Relaxed point defects in HfGe2O6 (C2/c)

Each is one defect in a periodic cell, named by the atoms that it adds and removes. Nearby atoms may have rearranged, and its site needn't be the most stable one. Unless it was free, the lattice is the bulk crystal's, which may come from another functional.

One interstitial Fe atom (FeGe16Hf8O48, charge -2, atomic moments summing to 3.8 μB), loosely relaxed in r2SCAN:
73
Lattice="-10.1874 0 0.0137 -1.8772 9.2965 5.3284 1.8772 9.2965 -5.3284" pbc="T T T"
O -4.791 9.325 -5.025
O -7.364 9.271 -4.791
Ge -5.936 8.334 -3.986
Ge -1.609 8.329 -3.965
O -4.741 7.003 -3.892
Hf 1.327 10.335 -3.929
O -0.392 11.349 -3.812
O -7.674 11.868 -3.794
O -7.279 7.146 -3.665
O 0.052 8.621 -3.328
O -2.725 9.092 -2.846
O -0.387 4.453 -2.5
O -0.459 13.868 -2.486
O -5.653 9.159 -2.424
O -3.138 5.109 -1.977
O -3.184 14.422 -1.993
O -8.377 9.846 -1.937
O -3.107 11.634 -1.546
Hf -4.757 3.671 -1.406
Ge -7.768 5.673 -1.365
Hf -4.643 12.892 -1.41
Ge -1.542 14.733 -1.408
Ge -1.481 5.25 -1.345
Hf -9.697 8.275 -1.256
Ge -6.689 10.007 -1.311
Ge -2.602 9.973 -1.344
O -6.104 11.657 -1.256
Ge -7.589 14.856 -1.32
O -6.192 2.376 -1.231
O -0.881 6.878 -1.168
O -1.036 16.374 -1.148
O -8.249 16.476 -1.119
O -6.043 5.257 -0.677
O -0.931 9.769 -0.71
O -5.904 14.554 -0.728
O -8.006 7.369 -0.633
O -8.455 13.527 -0.588
O -8.741 4.565 -0.306
O -3.694 9.178 -0.215
O -1.386 4.418 0.197
O -1.407 14.08 0.278
O -6.608 9.503 0.363
O -4.217 4.021 0.643
O -4.165 13.228 0.607
O -9.411 8.687 0.804
O -9.19 11.522 1.13
Ge -7.672 8.383 1.234
Ge -2.538 13.051 1.24
Ge -8.748 13.284 1.205
Ge -2.592 3.745 1.299
Hf -5.559 5.575 1.302
O -3.971 6.77 1.254
Hf -10.618 10.266 1.337
O -2.063 11.4 1.287
Hf -5.477 14.833 1.323
O -3.762 15.906 1.253
Ge -8.723 4.09 1.352
Ge -3.542 8.459 1.378
O -6.916 6.872 1.682
Fe -10.301 15.072 1.691
O -6.96 13.394 1.938
O -7.005 4.052 1.956
O -1.901 8.706 2.034
O -9.504 5.383 2.261
O -4.677 9.257 2.448
O -7.607 9.144 2.864
O -10.269 9.93 3.34
O -5.152 11.65 3.875
Ge -8.591 9.993 4.033
Ge -4.616 10.006 4.031
Hf -1.456 8.452 4.064
O -2.951 9.914 4.667
O -5.624 9.052 5.112

One interstitial Fe atom (FeGe16Hf8O48, charge -4), loosely relaxed in r2SCAN:
73
Lattice="-10.1874 0 0.0137 -1.8772 9.2965 5.3284 1.8772 9.2965 -5.3284" pbc="T T T"
O -7.304 9.213 -4.986
Ge -5.906 8.266 -4.188
Hf 1.415 10.32 -4.117
Ge -1.7 8.365 -4.01
O -2.39 6.778 -3.842
O -0.143 11.498 -3.814
O 0.017 8.622 -3.451
O -5.371 6.232 -2.988
O -2.616 9.513 -3.041
O -5.535 9.305 -2.74
O -7.792 14.022 -2.467
O -0.51 4.403 -2.265
O -0.48 13.804 -2.212
O -8.245 9.776 -2.126
O -3.072 14.547 -1.945
O -3.223 5.016 -1.827
O -8.211 6.895 -1.706
Ge -6.548 10.016 -1.509
Hf -9.647 8.229 -1.448
Ge -2.518 10.061 -1.37
O -3.027 11.73 -1.446
Ge -7.705 5.264 -1.256
Hf -4.531 13.016 -1.271
O -3.266 2.201 -1.247
Hf -4.716 3.51 -1.225
Ge -1.592 5.352 -1.235
O -0.986 7.002 -1.234
O -5.998 11.655 -1.221
Ge -1.324 15.057 -1.247
Ge -7.49 15.186 -1.114
O -6.157 2.243 -0.869
O -0.818 9.832 -0.819
O -5.747 14.614 -0.669
O -6.087 5.064 -0.514
O -9.943 15.859 -0.42
O -3.54 9.155 -0.281
O -6.461 9.116 -0.002
O -8.84 4.971 0.073
O -6.425 18.237 0.099
O -1.458 4.773 0.425
O -1.666 14.469 0.42
O -9.168 8.674 0.546
O -4.183 4.006 0.817
O -4.176 13.196 0.795
Fe -8.442 15.418 0.833
O -4.067 6.809 0.91
O -9.019 11.501 0.922
Hf -10.529 10.313 1.204
O -9.319 2.455 1.27
Ge -7.532 8.531 1.269
O -1.758 11.657 1.255
Ge -8.602 13.208 1.298
Hf -5.515 5.599 1.429
Ge -3.453 8.387 1.363
Ge -2.49 13.238 1.361
Ge -2.542 3.863 1.496
Hf -5.759 14.698 1.48
Ge -8.707 4.06 1.574
O -6.987 6.911 1.59
O -1.761 8.797 1.81
O -6.974 4.106 2.075
O -6.871 12.917 2.098
O -4.594 9.469 2.208
O -7.388 9.505 2.716
O -9.686 13.344 2.834
O -10.151 9.994 3.217
O -9.736 7.439 3.34
O -3.204 7.407 3.295
Hf -11.526 8.279 3.851
Ge -4.54 9.873 3.921
Ge -8.541 9.927 4.005
O -2.875 9.874 4.54
O -5.473 8.752 4.927

One interstitial Fe atom (FeGe16Hf8O48, charge -3, atomic moments summing to 2.9 μB), loosely relaxed in r2SCAN:
73
Lattice="-10.1874 0 0.0137 -1.8772 9.2965 5.3284 1.8772 9.2965 -5.3284" pbc="T T T"
O -7.849 7.911 -4.268
Ge -5.993 8.488 -4.138
O -2.369 6.93 -3.927
Ge -1.739 8.559 -3.919
Hf -8.695 10.178 -3.945
O -0.213 11.299 -3.877
O -5.479 6.747 -3.79
O -7.718 11.862 -3.612
O -0.078 8.667 -3.254
O -2.769 9.558 -2.901
O -0.503 4.591 -2.47
O -5.615 9.179 -2.536
O -0.455 13.81 -2.469
O -3.192 14.425 -1.973
O -3.284 5.18 -1.932
O -8.307 9.728 -1.928
Hf -4.756 3.575 -1.37
Ge -7.751 5.576 -1.411
Ge -7.667 14.689 -1.4
Ge -1.529 14.712 -1.395
Ge -1.615 5.334 -1.327
Ge -6.619 9.959 -1.327
O -3.072 11.778 -1.269
Hf -4.663 12.973 -1.299
Hf 0.434 8.266 -1.241
Ge -2.6 10.1 -1.244
O -8.361 16.281 -1.198
O -6.061 2.155 -1.096
O -1.036 6.971 -1.116
O -5.996 11.581 -1.149
O -0.928 9.831 -0.664
O -8.387 13.249 -0.698
O -5.998 14.568 -0.666
O -6.024 5.122 -0.628
O -8.166 7.197 -0.514
O -8.644 4.349 -0.382
O -3.635 9.129 -0.207
O -6.445 18.087 0.109
O -1.405 4.506 0.207
O -1.406 14.039 0.25
O -8.793 0.555 0.301
O -6.492 9.242 0.253
O -4.167 3.924 0.684
O -4.21 13.424 0.706
O -9.374 8.781 0.756
Ge -8.764 13.299 1.125
O -3.981 6.754 1.213
Ge -7.671 8.253 1.156
Ge -2.514 3.681 1.306
Ge -8.67 3.981 1.315
Hf -5.523 5.498 1.317
O -9.262 11.58 1.257
Ge -2.55 13.139 1.282
Ge -3.507 8.423 1.412
Hf -10.653 10.276 1.392
O -2.081 11.473 1.436
Hf -5.727 14.914 1.398
O -6.906 6.765 1.687
Fe -9.59 15.402 1.72
O -6.982 3.975 2.015
O -6.973 13.286 1.976
O -1.881 8.699 2.087
O -9.434 5.33 2.176
O -4.626 9.298 2.444
O -7.482 9.118 2.727
O -10.124 9.712 3.262
O -5.006 11.706 3.86
O -2.965 7.091 4.037
Ge -8.47 9.792 3.991
Ge -4.523 10.043 4.025
Hf -11.588 8.411 4.188
O -2.879 9.848 4.691
O -5.608 9.166 5.094

One interstitial Fe atom (FeGe16Hf8O48, charge -1, atomic moments summing to 3 μB), loosely relaxed in r2SCAN:
73
Lattice="-10.1874 0 0.0137 -1.8772 9.2965 5.3284 1.8772 9.2965 -5.3284" pbc="T T T"
O -4.597 9.25 -5.227
O -7.367 8.621 -4.712
Ge -5.676 8.495 -4.084
Hf -8.754 10.198 -4.052
Ge -1.629 8.461 -4.04
O -0.119 11.373 -3.951
O 0.05 8.631 -3.445
O -2.657 9.472 -3.035
O -8.725 6.662 -2.523
O -5.528 9.216 -2.503
O -0.506 4.416 -2.428
O -0.439 13.671 -2.41
O -8.267 9.749 -2.058
O -3.197 5.173 -1.954
O -3.198 14.444 -1.923
Ge -6.623 10.003 -1.372
Ge -2.517 10.051 -1.381
O -3.143 11.69 -1.406
Hf -4.68 12.923 -1.355
Ge -1.526 14.555 -1.384
Hf -4.685 3.68 -1.299
Ge -1.525 5.367 -1.338
Ge -7.639 5.64 -1.319
Hf -9.585 8.171 -1.334
O -6.167 11.685 -1.324
Ge -7.708 14.709 -1.294
O -1.005 7.019 -1.159
O -6.18 2.434 -1.134
O -0.821 16.152 -1.01
O -0.848 9.886 -0.779
O -6.041 14.467 -0.66
O -5.915 5.287 -0.569
O -7.926 7.297 -0.44
O -3.578 9.037 -0.396
O -8.732 4.654 -0.254
O -8.868 14.144 -0.103
O -1.383 4.606 0.24
O -6.425 9.406 0.247
O -1.49 13.938 0.289
O -4.161 3.988 0.734
O -9.278 8.896 0.676
O -4.256 13.292 0.687
Fe -0.367 15.682 0.977
O -9.158 2.19 1.141
Ge -7.582 8.374 1.149
Ge -2.497 3.743 1.28
Ge -8.624 3.862 1.296
O -3.915 6.789 1.329
Ge -3.478 8.48 1.258
Hf -10.591 10.368 1.278
O -2.167 11.33 1.349
Ge -2.623 12.999 1.323
O -4.092 16.11 1.289
Hf -5.525 5.626 1.396
O -9.449 11.909 1.41
Hf -5.619 14.841 1.373
O -7.098 16.126 1.419
Ge -8.935 13.63 1.693
O -6.856 6.93 1.861
O -1.818 8.667 1.91
O -6.956 4.056 1.974
O -7.08 13.455 2.076
O -4.535 9.403 2.31
O -9.708 4.569 2.5
O -7.475 9.394 2.66
O -10.211 9.898 3.319
O -9.992 7.102 3.744
Hf -11.501 8.332 3.862
Ge -4.467 10.036 3.939
Ge -8.497 10.07 3.877
O -5.042 11.682 3.915
O -2.785 9.794 4.567
O -5.484 9.017 4.951

One interstitial Fe atom (FeGe16Hf8O48, charge +1, atomic moments summing to 2.9 μB), loosely relaxed in r2SCAN:
73
Lattice="-10.1874 0 0.0137 -1.8772 9.2965 5.3284 1.8772 9.2965 -5.3284" pbc="T T T"
O -4.698 9.596 -4.998
O -7.363 8.6 -4.532
Ge -1.585 8.45 -4.019
Hf 1.408 10.248 -4.007
O -5.077 6.962 -3.885
Ge -5.653 8.604 -3.922
O -0.154 11.407 -3.93
O 0.099 8.58 -3.385
O -2.683 9.278 -2.936
O -0.437 4.592 -2.466
O -0.491 13.718 -2.435
O -5.583 9.284 -2.315
O -3.194 5.209 -2.025
O -8.375 9.895 -1.967
O -3.26 14.438 -2.002
Hf -4.589 3.67 -1.386
Ge -1.54 5.397 -1.359
O -3.238 11.597 -1.424
Hf -4.669 12.923 -1.361
Ge -1.591 14.631 -1.436
Ge -7.607 14.804 -1.416
O -6.146 2.5 -1.32
Ge -7.624 5.515 -1.319
O -8.168 7.169 -1.309
Hf 0.447 8.346 -1.286
Ge -2.625 9.968 -1.329
Ge -6.732 10.141 -1.294
O -6.29 11.827 -1.255
O -1.017 7.053 -1.196
O -0.955 16.252 -1.136
O -5.958 5.269 -0.724
O -0.946 9.879 -0.683
O -5.978 14.557 -0.727
O -8.682 4.489 -0.368
O -3.633 8.964 -0.302
O -8.763 14.113 -0.257
O -1.402 4.615 0.202
O -1.433 14.062 0.246
O -6.581 9.541 0.34
O -4.178 4.031 0.641
O -4.189 13.337 0.646
O -9.273 8.776 0.729
Fe -10.349 15.956 0.753
O -9.173 2.205 1.188
O -9.282 11.688 1.243
O -3.937 16.076 1.174
Ge -2.52 3.781 1.266
Ge -8.61 3.856 1.273
Hf -5.566 5.593 1.308
Hf -0.493 10.306 1.343
Ge -2.542 13.144 1.299
Ge -8.61 13.285 1.291
Hf -5.525 14.937 1.288
O -3.965 6.747 1.391
O -7.021 6.897 1.397
Ge -3.486 8.43 1.359
Ge -7.605 8.545 1.363
O -2.063 11.477 1.409
O -6.955 4.047 1.934
O -6.951 13.399 1.924
O -1.832 8.697 1.99
O -9.675 4.77 2.337
O -9.577 14.449 2.265
O -4.578 9.35 2.384
O -7.487 9.174 2.993
O -10.223 9.943 3.374
O -9.935 7.184 3.771
O -4.968 11.707 3.869
Hf -11.52 8.324 4.004
Ge -4.435 10.049 3.98
Ge -8.554 10.136 4.001
O -2.771 9.819 4.636
O -5.506 9.172 5.058

One interstitial Fe atom (FeGe16Hf8O48, charge +3, atomic moments summing to 4.8 μB), loosely relaxed in r2SCAN:
73
Lattice="-10.1874 0 0.0137 -1.8772 9.2965 5.3284 1.8772 9.2965 -5.3284" pbc="T T T"
O -7.566 8.145 -4.369
Ge -1.664 8.437 -3.983
O -7.349 11.411 -4.033
Hf 1.259 10.26 -3.872
O -5.023 6.949 -3.836
Ge -5.826 8.47 -3.825
O -0.23 11.464 -3.764
O -0.019 8.617 -3.302
O -2.901 9.077 -2.912
O -0.335 4.768 -2.547
O -5.644 9.382 -2.368
O -0.423 13.916 -2.425
O -3.137 5.189 -2.04
O -3.254 14.35 -1.971
O -8.416 9.839 -1.894
Ge -1.6 15.003 -1.693
O -8.261 7.006 -1.469
Ge -7.587 14.86 -1.478
O -3.026 2.453 -1.374
Hf -4.51 3.706 -1.335
Ge -7.659 5.385 -1.321
Ge -1.487 5.355 -1.35
Hf 0.416 8.25 -1.263
Ge -2.79 9.737 -1.286
Ge -6.783 10.188 -1.256
O -3.454 11.349 -1.349
Hf -4.665 12.852 -1.325
O -6.388 11.883 -1.198
O -6.047 2.474 -1.128
O -1.08 7.019 -1.071
O -0.627 16.371 -0.993
O -5.99 5.234 -0.698
O -1.067 9.756 -0.737
O -6.008 14.545 -0.726
O -8.678 4.336 -0.361
O -3.644 8.656 -0.166
O -8.737 14.366 -0.121
O -7.497 0.076 -0.03
O -1.303 4.449 0.14
O -1.453 14.397 0.131
O -6.523 9.507 0.334
O -4.133 13.363 0.625
O -4.096 4.19 0.658
O -9.244 8.757 0.702
Fe -10.15 15.58 0.693
O -9.08 11.606 0.921
Hf -0.465 10.38 1.142
O -3.897 16.051 1.082
O -1.851 11.719 1.226
Ge -8.485 13.182 1.239
Ge -2.453 13.34 1.208
Ge -8.635 3.757 1.304
Ge -2.457 3.866 1.326
Hf -5.477 14.923 1.277
Hf -5.632 5.538 1.365
O -6.993 6.915 1.409
Ge -7.583 8.565 1.366
Ge -3.428 8.408 1.555
O -6.885 13.356 1.946
O -6.965 4.023 1.95
O -3.927 6.721 1.962
O -1.777 8.83 2.088
O -9.584 14.243 2.235
O -9.7 4.704 2.354
O -4.54 9.404 2.472
O -7.469 9.158 3.023
O -10.15 10.187 3.14
O -9.957 7.216 3.666
Ge -8.54 10.189 3.937
Hf -11.233 8.645 4.051
Ge -4.401 10.087 4.075
O -2.724 9.85 4.744
O -5.547 9.293 5.153
